Relaxed structures from a DFT study of these cases:
- an O vacancy with added N near the interface of amorphous Al2O3 on bixbyite In2O3(001)
- an O vacancy near the interface of amorphous Al2O3 on bixbyite In2O3(001)

They can include metastable forms and reference structures, such as a clean host or a free molecule. Learned potentials proposed many of the starting structures, and made any amorphous part.

A periodic cell (Al44In48NO137, charge -1), relaxed in HSE06:
230
Lattice="10.1571 0 0 0 10.1571 0 0 0 26.5713" pbc="T T T"
O 1.576 1.088 0.001
O 9.574 3.167 0.009
O 6.499 3.946 0.205
O 1.942 4.486 0.183
O 3.863 9.426 0.353
In 2.656 7.723 0.927
In 0.098 4.918 1.036
In 7.601 7.709 1.148
In 0.207 9.795 1.089
In 7.876 2.646 1.157
In 2.713 2.793 1.198
In 5.314 5.386 1.208
In 5.268 0.528 1.264
O 9.306 1.202 2.12
O 1.181 6.395 2.133
O 6.306 9.056 2.133
O 4.183 4.011 2.241
O 3.99 6.755 2.3
O 1.709 9.122 2.42
O 3.646 1.319 2.545
O 8.755 4.112 2.487
O 6.763 6.297 2.51
O 9.063 8.625 2.477
O 6.484 1.688 2.647
O 1.372 3.604 2.652
In 7.817 0.091 3.338
In 2.641 5.216 3.309
In 0.477 7.726 3.649
In 9.979 2.662 3.682
In 5.504 7.727 3.654
In 4.9 2.656 3.764
In 2.651 0.135 3.986
In 7.782 5.203 4.048
O 3.997 8.701 4.746
O 1.342 1.689 4.833
O 6.429 3.664 4.822
O 9.095 6.787 4.802
O 8.739 1.259 4.869
O 3.646 4.12 4.909
O 1.721 6.338 4.874
O 6.776 9.164 4.851
O 6.31 6.42 5.226
O 1.244 9.097 5.204
O 4.082 1.315 5.275
O 9.198 4.019 5.258
In 0.146 0.487 6.225
In 2.676 2.693 6.233
In 7.767 2.686 6.229
In 5.208 4.889 6.239
In 0.144 5.574 6.227
In 2.663 7.765 6.214
In 7.741 7.765 6.21
In 5.218 9.951 6.204
O 6.328 1.354 7.167
O 1.262 4.044 7.209
O 4.085 6.432 7.196
O 9.168 9.113 7.165
O 3.628 9.2 7.536
O 1.704 1.279 7.58
O 9.11 1.723 7.638
O 6.789 4.122 7.552
O 8.72 6.357 7.551
O 1.321 6.811 7.638
O 6.394 8.746 7.614
O 4.015 3.663 7.67
In 7.739 0.166 8.399
In 2.671 5.244 8.443
In 0.484 2.708 8.772
In 5.565 2.709 8.777
In 4.844 7.798 8.757
In 9.938 7.785 8.762
In 2.667 0.17 9.108
In 7.754 5.255 9.097
O 6.401 6.834 9.825
O 6.782 1.302 9.917
O 4.001 1.746 9.926
O 9.106 3.684 9.866
O 1.315 8.764 9.88
O 8.715 9.213 9.915
O 1.691 4.14 9.987
O 3.615 6.401 9.961
O 1.249 1.372 10.341
O 6.352 4.082 10.295
O 9.184 6.442 10.325
O 4.065 9.164 10.31
In 5.178 0.553 11.319
In 7.777 2.734 11.277
In 0.126 4.897 11.328
In 5.237 5.628 11.287
In 2.657 7.837 11.317
In 7.714 7.811 11.279
In 0.105 10.011 11.298
In 2.66 2.698 11.357
O 4.108 4.07 12.165
O 6.288 9.171 12.188
O 9.164 1.393 12.32
O 1.212 6.452 12.38
O 6.394 1.846 12.599
O 8.74 4.14 12.649
O 6.792 6.386 12.585
O 9.085 8.793 12.625
O 4.012 6.896 12.679
O 1.66 9.222 12.65
O 3.605 1.334 12.838
O 1.339 3.661 12.762
In 7.665 0.171 13.417
In 2.719 5.29 13.417
In 4.917 2.773 13.837
In 0.358 7.786 13.833
In 9.963 2.737 13.946
In 5.498 7.765 13.927
In 7.876 5.349 14.167
In 2.539 0.088 14.286
O 3.842 4.264 14.826
O 6.936 8.991 14.824
O 8.875 7.024 14.876
O 4.17 9.117 14.972
O 8.662 1.259 15.082
O 1.055 1.419 15.117
O 6.734 3.624 15.066
O 5.807 1.32 15.171
O 6.055 6.139 15.2
O 2.182 6.285 15.272
O 9.391 4.215 15.358
O 1.188 8.888 15.439
Al 7.263 2.063 15.769
Al 4.785 0.223 16.042
Al 7.976 8.185 15.955
Al 10.155 0.181 16.167
Al 6.015 4.76 16.237
O 3.357 1.226 16.273
Al 3.111 4.978 16.309
O 1.662 3.91 16.471
Al 1.731 7.35 16.672
Al 1.938 2.132 16.767
Al 0.111 4.801 16.755
N 9.043 9.181 16.966
O 4.659 4.099 17.157
O 0.23 6.501 17.236
O 6.892 7.606 17.27
O 7.462 4.92 17.372
O 7.354 2.141 17.538
O 5.635 10.046 17.517
O 0.68 1.137 17.58
O 3.084 6.248 17.613
O 1.472 8.559 18.013
Al 9.824 8.208 18.296
Al 8.031 3.551 18.405
O 9.804 3.98 18.377
Al 7.434 6.373 18.352
Al 5.868 8.494 18.432
O 2.463 2.823 18.542
Al 4.182 3.232 18.608
Al 6.606 0.881 18.679
O 4.219 8.238 18.96
Al 0.767 0.706 19.301
Al 3.864 6.422 19.298
O 5.943 6.479 19.255
Al 2.602 8.749 19.312
O 5.052 1.843 19.407
O 8.746 6.99 19.396
Al 1.113 3.584 19.465
O 6.861 9.435 19.543
O 6.932 3.914 19.713
O 4.23 4.577 19.727
O 9.802 9.513 19.707
O 2.469 0.276 19.797
O 7.74 1.452 20.043
O 2.263 7.25 20.146
O 0.299 2.178 20.218
O 1.829 4.711 20.634
Al 5.925 5.267 20.61
Al 8.251 9.858 20.651
Al 3.958 1.009 20.778
Al 6.501 2.555 20.906
O 4.4 6.321 21.231
Al 8.508 6.826 21.2
Al 1.583 6.304 21.447
O 3.112 2.424 21.547
Al 3.638 4.225 21.496
Al 9.305 2.276 21.622
O 5.566 1.204 21.748
O 7.281 5.711 21.694
O 5.457 3.921 21.796
O 7.855 8.4 21.787
O 3.755 9.478 21.794
O 10.015 6.179 21.926
O 9.148 0.548 22.059
O 7.783 2.974 22.094
Al 4.008 7.713 22.22
O 0.209 3.393 22.57
O 2.369 7.296 22.765
Al 1.892 2.803 22.907
O 1.482 0.929 22.954
Al 6.92 4.225 23.078
O 2.795 4.46 23.07
Al 2.939 10.144 23.198
Al 9.958 4.989 23.342
Al 6.928 8.31 23.342
Al 10.156 0.052 23.412
Al 5.722 1.183 23.49
O 5.22 7.743 23.529
O 0.122 8.543 23.949
O 6.887 10.019 24.005
O 4.102 0.903 24.139
O 8.433 4.712 24.118
O 6.167 2.719 24.187
O 6.12 5.382 24.166
O 7.954 7.407 24.427
O 0.888 5.836 24.489
Al 1.761 7.633 24.487
O 2.516 9.29 24.627
O 1.685 2.993 24.683
O 9.484 1.005 24.808
Al 4.851 6.346 24.915
Al 2.408 4.756 25.018
Al 7.508 5.83 25.217
Al 7.915 0.322 25.4
O 3.153 6.779 25.376
Al 9.461 7.775 25.399
O 4.201 4.59 25.535
Al 0.458 2.18 25.62
Al 5.314 3.215 25.641
Al 3.216 0.419 25.753
O 6.064 6.714 26.291
O 0.889 8.039 26.317
O 8.618 9.125 26.334
O 4.222 1.951 26.449
O 6.934 1.136 26.546
O 8.806 6.327 26.516

A periodic cell (Al44In48NO137, charge +4, net moment 1 μB), relaxed in HSE06:
230
Lattice="10.1571 0 0 0 10.1571 0 0 0 26.5713" pbc="T T T"
O 8.793 6.332 -0.001
O 6.655 4.119 0.074
O 2.101 4.501 0.202
O 3.895 9.369 0.357
In 0.195 4.936 1.063
In 2.628 7.79 1.071
In 0.213 9.841 1.085
In 7.967 2.716 1.159
In 2.774 2.775 1.229
In 5.353 5.439 1.246
In 7.659 7.741 1.202
In 5.277 0.514 1.31
O 9.329 1.252 2.081
O 1.221 6.434 2.149
O 6.347 9.088 2.139
O 4.269 4.008 2.201
O 4.012 6.774 2.34
O 1.703 9.191 2.434
O 8.813 4.156 2.481
O 6.792 6.329 2.518
O 9.102 8.678 2.482
O 3.682 1.322 2.563
O 6.532 1.732 2.585
O 1.416 3.639 2.63
In 7.848 0.139 3.347
In 2.686 5.239 3.333
In 10.023 2.705 3.693
In 0.489 7.764 3.682
In 5.534 7.762 3.686
In 4.955 2.676 3.766
In 2.677 0.173 4.022
In 7.818 5.233 4.054
O 1.372 1.727 4.838
O 6.47 3.691 4.814
O 9.114 6.822 4.806
O 4.019 8.74 4.758
O 8.777 1.296 4.854
O 3.687 4.144 4.886
O 1.743 6.37 4.881
O 6.801 9.206 4.855
O 6.341 6.451 5.226
O 1.266 9.13 5.215
O 4.119 1.354 5.282
O 9.229 4.051 5.255
In 0.166 0.515 6.218
In 2.707 2.728 6.221
In 7.799 2.716 6.215
In 5.236 4.925 6.218
In 0.166 5.607 6.224
In 2.683 7.8 6.213
In 7.763 7.797 6.207
In 5.242 9.985 6.208
O 6.359 1.382 7.176
O 1.287 4.076 7.195
O 4.114 6.467 7.187
O 9.192 9.144 7.179
O 6.807 4.147 7.544
O 1.724 1.308 7.589
O 9.126 1.745 7.63
O 8.743 6.391 7.553
O 6.418 8.774 7.627
O 3.647 9.231 7.559
O 4.038 3.699 7.652
O 1.345 6.855 7.656
In 7.767 0.189 8.377
In 2.701 5.28 8.391
In 0.506 2.724 8.727
In 5.585 2.737 8.726
In 4.859 7.83 8.733
In 9.952 7.824 8.744
In 2.678 0.205 9.103
In 7.761 5.278 9.058
O 9.128 3.695 9.841
O 6.402 6.858 9.847
O 6.803 1.316 9.927
O 4.032 1.788 9.915
O 1.729 4.163 9.944
O 1.308 8.809 9.942
O 8.723 9.257 9.945
O 3.631 6.424 9.951
O 6.366 4.096 10.297
O 9.165 6.477 10.313
O 4.064 9.203 10.345
O 1.26 1.404 10.386
In 7.788 2.733 11.217
In 0.167 4.939 11.189
In 5.227 5.64 11.229
In 7.717 7.822 11.236
In 5.22 0.597 11.257
In 2.697 2.772 11.278
In 2.657 7.856 11.269
In 0.105 10.03 11.308
O 4.124 4.127 12.211
O 6.279 9.195 12.2
O 1.229 6.464 12.251
O 9.178 1.393 12.405
O 6.445 1.862 12.644
O 8.784 4.163 12.556
O 6.728 6.411 12.649
O 1.41 3.746 12.735
O 3.975 6.931 12.668
O 9.055 8.77 12.651
O 3.642 1.432 12.802
O 1.598 9.216 12.848
In 7.668 0.148 13.407
In 2.692 5.384 13.415
In 0.332 7.668 13.746
In 10.018 2.847 13.768
In 4.936 2.868 13.768
In 5.434 7.888 13.767
In 7.88 5.274 14.036
In 2.644 0.249 14.175
O 3.9 4.497 14.853
O 8.867 6.889 14.875
O 6.889 8.991 14.879
O 4.098 9.108 14.939
O 1.058 1.525 15.039
O 6.671 3.722 15.061
O 1.783 6.717 15.056
O 8.516 1.302 15.179
O 5.662 1.371 15.229
O 9.354 4.111 15.329
O 6.261 6.361 15.448
O 0.053 9.174 15.622
Al 7.099 2.134 15.78
Al 7.542 7.663 15.773
Al 9.947 0.79 16.007
Al 4.766 0.129 16.084
O 3.27 1.097 16.263
Al 6.119 4.846 16.326
O 1.649 3.859 16.379
Al 3.24 4.641 16.443
N 9.313 8.879 16.476
Al 0.035 4.668 16.749
Al 1.949 2.087 16.786
Al 1.742 7.043 16.759
O 4.778 3.971 17.157
O 0.24 6.332 17.438
O 0.548 1.162 17.547
O 7.269 2.059 17.539
O 7.554 4.9 17.453
O 7.255 7.699 17.498
O 2.974 5.994 17.555
O 5.551 9.844 17.59
O 1.571 8.461 17.813
O 9.79 3.812 18.325
O 2.514 2.808 18.442
Al 8.011 3.415 18.452
Al 7.718 6.346 18.487
Al 4.262 3.142 18.631
Al 5.889 8.251 18.627
Al 6.514 0.769 18.718
Al 0.247 7.64 18.938
O 4.15 7.884 18.99
Al 2.668 8.733 19.187
Al 0.73 0.632 19.283
O 5.029 1.74 19.4
Al 1.117 3.523 19.39
Al 3.333 6.149 19.407
O 6.264 6.553 19.42
O 8.997 6.75 19.643
O 6.809 9.385 19.639
O 9.827 9.36 19.583
O 2.47 0.244 19.661
O 6.906 3.848 19.72
O 4.312 4.547 19.666
O 7.766 1.41 19.985
O 1.777 7.332 20.01
O 0.343 2.123 20.196
O 1.898 4.878 20.229
Al 5.979 5.23 20.571
Al 8.281 9.746 20.648
Al 3.942 0.973 20.795
Al 6.516 2.498 20.924
O 4.08 6.293 21.161
Al 3.692 4.201 21.44
Al 8.548 6.681 21.408
O 3.087 2.446 21.481
Al 9.279 2.218 21.593
O 5.547 1.179 21.732
Al 1.647 6.077 21.689
O 3.703 9.484 21.74
O 5.431 3.916 21.786
O 7.223 5.639 21.814
O 7.937 8.317 21.812
O 9.194 0.476 21.989
O 7.773 2.932 22.081
O 10.046 6.005 22.062
Al 3.954 7.729 22.197
O 0.153 3.331 22.54
O 2.512 4.635 22.708
O 2.311 7.387 22.748
Al 1.832 2.791 22.832
O 1.495 0.92 22.953
Al 6.875 4.176 23.116
Al 2.93 10.109 23.216
Al 0 0.035 23.418
O 5.26 7.778 23.424
Al 7.013 8.305 23.358
Al 5.738 1.129 23.474
Al 9.915 4.868 23.482
O 0.074 8.532 23.975
O 6.939 10.007 23.993
O 4.125 0.854 24.128
O 6.216 2.669 24.124
O 8.337 4.646 24.184
O 5.925 5.291 24.259
O 7.892 7.292 24.466
Al 1.728 7.621 24.523
O 1.715 3.102 24.59
O 0.864 5.8 24.552
O 2.553 9.237 24.641
O 9.515 1.054 24.774
Al 4.941 6.634 24.848
Al 2.415 4.833 25.055
O 3.207 6.6 25.182
Al 7.94 0.403 25.391
O 4.235 4.248 25.388
Al 7.429 5.671 25.4
Al 9.412 7.745 25.423
Al 0.534 2.214 25.579
Al 5.549 2.984 25.717
Al 3.254 0.38 25.769
O 6.011 6.771 26.302
O 0.923 7.992 26.3
O 8.61 9.178 26.322
O 6.896 1.361 26.409
O 1.636 1.109 26.513
O 4.285 1.881 26.485
O 9.679 3.227 26.549
